Relaxed structures: Pnma Ca2Sn(100) on R-3c Al2O3(01-12)

1 cell of Ca2Sn(100) on 2 of Al2O3(01-12), with [010] along [01-1-1]; the film is strained by +1.5% and −0.4% in the plane and −1.2% along its normal. The learned potential PET-MAD placed the film on the substrate, for up to three pairs of terminations. DFT then relaxed up to 6 Å on each side of the interface, with the rest of the substrate held and the rest of the film rigid, and the same atoms of each slab alone.

The interface (40 Al, 24 Ca, 60 O and 12 Sn atoms), relaxed in r2SCAN+rVV10:
136
Lattice="0 5.1145 0 -9.4981 0 0 0 0 53.76" pbc="T T F"
O -6.357 1.017 6.948
O -1.608 1.017 6.948
O -5.515 3.575 6.95
O -0.766 3.575 6.95
Al -4.884 0.123 7.357
Al -0.135 0.123 7.357
Al -6.988 2.68 7.357
Al -2.239 2.68 7.357
O -8.568 1.597 7.863
O -3.819 1.597 7.863
O -8.053 4.154 7.863
O -3.304 4.154 7.863
Al -7.141 0.474 8.638
Al -2.392 0.474 8.638
Al -9.48 3.032 8.639
Al -4.731 3.032 8.639
O -6.388 2.291 9.087
O -1.639 2.291 9.087
O -5.484 4.849 9.088
O -0.735 4.849 9.088
O -7.86 0.562 10.364
O -3.111 0.562 10.364
O -8.762 3.118 10.365
O -4.013 3.118 10.365
Al -7.122 2.348 10.75
Al -2.373 2.348 10.75
Al -4.75 4.905 10.751
Al -0.001 4.905 10.751
O -5.669 1.233 11.458
O -0.92 1.233 11.458
O -6.203 3.791 11.458
O -1.454 3.791 11.458
Al -7.124 0.119 12.166
Al -2.375 0.119 12.166
Al -4.749 2.676 12.166
Al 0 2.676 12.166
O -7.851 1.909 12.521
O -3.102 1.909 12.521
O -8.771 4.466 12.521
O -4.022 4.466 12.521
O -6.396 0.206 13.867
O -1.647 0.206 13.867
O -5.476 2.763 13.867
O -0.727 2.763 13.867
Al -7.124 1.996 14.222
Al -2.375 1.996 14.222
Al -4.749 4.553 14.222
Al 0 4.553 14.222
O -8.578 0.881 14.93
O -3.829 0.881 14.93
O -8.044 3.438 14.93
O -3.295 3.438 14.93
Al -4.749 2.323 15.638
Al 0 2.323 15.638
Al -7.124 4.881 15.638
Al -2.375 4.881 15.638
O -6.396 1.556 15.993
O -1.647 1.556 15.993
O -5.476 4.114 15.993
O -0.727 4.114 15.993
O -8.771 2.411 17.338
O -4.022 2.411 17.338
O -7.851 4.968 17.338
O -3.102 4.968 17.338
Al -7.124 1.643 17.694
Al -2.375 1.643 17.694
Al -4.749 4.201 17.694
Al 0 4.201 17.694
O -5.667 0.533 18.385
O -0.919 0.527 18.388
O -6.205 3.088 18.394
O -1.454 3.079 18.393
Al -9.487 1.963 19.106
Al -4.753 1.968 19.11
Al -7.125 4.537 19.11
Al -2.379 4.518 19.08
O -7.856 1.205 19.5
O -3.105 1.186 19.487
O -8.764 3.755 19.49
O -4.025 3.763 19.483
O -1.615 4.574 20.743
O -5.471 2.039 20.791
O -0.722 2.019 20.79
O -6.425 4.622 20.774
Al -7.081 1.239 21.246
Al -2.365 1.25 21.186
Al -9.43 3.843 21.205
Al -4.846 3.86 21.166
O -3.296 2.678 21.885
O -3.801 0.113 21.992
O -8.547 0.165 22.013
O -8.053 2.699 22.016
Al -2.299 4.108 22.378
Al -0.08 1.645 22.52
Al -4.774 1.714 22.588
Al -7.162 4.203 22.849
O -1.554 0.677 22.915
O -0.78 3.317 22.921
O -5.527 3.362 22.876
O -6.243 0.757 22.965
Ca -4.812 4.593 24.565
Ca -1.12 4.621 24.928
Sn -3.183 2.114 25.687
Sn -7.789 4.487 25.809
Ca -6.253 1.983 26.522
Ca -0.378 2.03 27.514
Ca -3.863 4.563 27.98
Ca -7.545 4.543 28.971
Sn -5.852 1.996 29.735
Sn -1.099 4.554 29.714
Ca -2.794 1.992 30.427
Ca -8.638 1.978 31.512
Ca -5.085 4.563 31.85
Ca -1.429 4.548 32.929
Sn -3.119 1.99 33.639
Sn -7.869 4.546 33.627
Ca -6.176 1.991 34.332
Ca -0.335 2.005 35.415
Ca -3.892 4.536 35.754
Ca -7.542 4.55 36.837
Sn -1.099 4.554 37.529
Sn -5.852 1.996 37.55
Ca -2.794 1.992 38.243
Ca -8.638 1.978 39.327
Ca -5.085 4.563 39.665
Ca -1.429 4.548 40.745
Sn -7.869 4.546 41.442
Sn -3.119 1.99 41.455
Ca -6.167 1.993 42.114
Ca -0.321 1.988 43.242
Ca -3.863 4.546 43.701
Ca -7.39 4.547 44.595
Sn -5.791 1.99 45.258
Sn -0.952 4.545 45.686
Ca -2.898 1.988 46.29
Ca -8.618 1.989 46.819

The strained slab of Pnma Ca2Sn(100) alone (24 Ca and 12 Sn atoms), relaxed in r2SCAN+rVV10:
36
Lattice="0 5.1145 0 -9.4981 0 0 0 0 35.84" pbc="T T F"
Ca -5.066 4.544 6.688
Ca -1.282 4.541 7.212
Sn -3.226 1.986 7.821
Sn -7.89 4.545 8.248
Ca -6.293 1.987 8.912
Ca -0.323 1.986 9.803
Ca -3.861 4.541 10.255
Ca -7.515 4.543 11.391
Sn -1.064 4.546 12.047
Sn -5.817 1.988 12.068
Ca -2.759 1.985 12.76
Ca -8.603 1.971 13.845
Ca -5.05 4.556 14.183
Ca -1.393 4.54 15.262
Sn -3.084 1.982 15.972
Sn -7.834 4.538 15.96
Ca -6.141 1.983 16.666
Ca -0.299 1.997 17.748
Ca -3.856 4.529 18.087
Ca -7.506 4.542 19.17
Sn -5.817 1.988 19.884
Sn -1.064 4.546 19.862
Ca -2.759 1.985 20.576
Ca -8.603 1.971 21.66
Ca -5.05 4.556 21.998
Ca -1.393 4.54 23.078
Sn -3.084 1.982 23.788
Sn -7.834 4.538 23.775
Ca -6.131 1.986 24.447
Ca -0.285 1.98 25.575
Ca -3.828 4.538 26.034
Ca -7.355 4.539 26.928
Sn -5.755 1.982 27.591
Sn -0.917 4.537 28.019
Ca -2.863 1.98 28.623
Ca -8.583 1.981 29.152
